Relaxed surfaces of MgTi2N3 (Immm)

Miller indices refer to the conventional cell with roughly a = 3.0 Å, b = 9.0 Å, c = 4.2 Å. A slab's termination, or an adsorbate's site, needn't be the most stable one. Unless it was free, the lattice is the bulk crystal's, which may come from another functional.

A (130) slab with H added as an adsorbate (HMg10N30Ti20), relaxed in r2SCAN with the first 36 atoms held:
61
Lattice="2.1121 6.3815 0 -8.4485 0 0 0 0 23.2891" pbc="T T F"
N -4.224 2.002 6.067
N 0 2.002 6.067
Mg -4.224 4.21 6.084
Mg 0 4.21 6.084
N -6.336 0.03 6.153
N -2.112 0.03 6.153
N -6.336 4.227 6.161
N -2.112 4.227 6.161
Ti -6.336 2.091 6.282
Ti -2.112 2.091 6.282
Ti -6.336 6.365 6.259
Ti -2.112 6.365 6.259
N -6.336 2.129 8.219
N -2.112 2.129 8.219
N -6.336 6.322 8.21
N -2.112 6.322 8.21
Mg -4.224 2.132 8.281
Mg 0 2.132 8.281
Ti -6.336 4.223 8.274
Ti -2.112 4.223 8.274
N -4.224 4.269 8.312
N 0 4.269 8.312
Ti -4.224 6.333 8.309
Ti 0 6.333 8.309
N -6.336 0 10.395
Mg -4.224 0 10.395
N -2.112 0 10.395
Mg 0 0 10.395
Ti -6.336 2.105 10.394
Ti -2.112 2.105 10.394
N -4.224 2.152 10.42
N 0 2.152 10.42
N -6.336 4.229 10.369
N -2.112 4.229 10.369
Ti -4.224 4.277 10.395
Ti 0 4.277 10.395
Ti -6.383 0.041 12.491
Ti -2.065 0.055 12.48
N -6.339 2.1 12.478
N -2.11 2.1 12.479
Ti -4.227 2.152 12.518
Mg -2.108 4.247 12.499
Mg -6.341 4.253 12.525
N -4.224 0.059 12.585
N 0.001 0.063 12.572
Ti 0.005 2.107 12.578
N -4.223 4.242 12.572
N -0.002 4.264 12.567
Ti -4.221 0.031 14.512
Ti -4.182 4.275 14.51
Ti -0.044 4.263 14.498
N -4.222 2.136 14.62
N -0.002 2.272 14.561
N -4.207 6.327 14.617
N -0.007 6.338 14.618
Mg -2.1 2.143 14.745
N -6.325 4.359 14.735
N -2.121 4.368 14.706
Mg -6.349 2.156 14.753
Ti -6.347 6.279 14.754
H 0.012 0.375 16.442

A (130) slab with H added as an adsorbate (HMg10N30Ti20), relaxed in r2SCAN with the first 36 atoms held:
61
Lattice="2.1121 6.3815 0 -8.4485 0 0 0 0 23.2891" pbc="T T F"
N -4.224 2.002 6.067
N 0 2.002 6.067
Mg -4.224 4.21 6.084
Mg 0 4.21 6.084
N -6.336 0.03 6.153
N -2.112 0.03 6.153
N -6.336 4.227 6.161
N -2.112 4.227 6.161
Ti -6.336 2.091 6.282
Ti -2.112 2.091 6.282
Ti -6.336 6.365 6.259
Ti -2.112 6.365 6.259
N -6.336 2.129 8.219
N -2.112 2.129 8.219
N -6.336 6.322 8.21
N -2.112 6.322 8.21
Mg -4.224 2.132 8.281
Mg 0 2.132 8.281
Ti -6.336 4.223 8.274
Ti -2.112 4.223 8.274
N -4.224 4.269 8.312
N 0 4.269 8.312
Ti -4.224 6.333 8.309
Ti 0 6.333 8.309
N -6.336 0 10.395
Mg -4.224 0 10.395
N -2.112 0 10.395
Mg 0 0 10.395
Ti -6.336 2.105 10.394
Ti -2.112 2.105 10.394
N -4.224 2.152 10.42
N 0 2.152 10.42
N -6.336 4.229 10.369
N -2.112 4.229 10.369
Ti -4.224 4.277 10.395
Ti 0 4.277 10.395
Ti -2.121 0.044 12.498
Ti -6.327 0.052 12.493
N -6.34 2.127 12.494
N -2.109 2.116 12.483
Ti -4.214 2.159 12.492
Ti -0.011 2.169 12.489
Mg -6.336 4.249 12.505
Mg -2.112 4.254 12.477
N 0.002 0.046 12.59
N -4.226 0.061 12.566
N -4.227 4.254 12.584
N 0.003 4.255 12.58
Ti -4.228 0.078 14.526
Ti 0.005 0.135 14.528
Ti -4.111 4.277 14.5
Ti -0.113 4.293 14.504
Mg -6.328 2.143 14.669
N -4.216 2.144 14.66
Mg -2.119 2.136 14.694
N -0.008 2.125 14.673
N -2.11 4.347 14.703
N -4.226 6.348 14.659
N -0.001 6.344 14.659
N -6.34 4.33 14.88
H -6.336 4.32 15.907
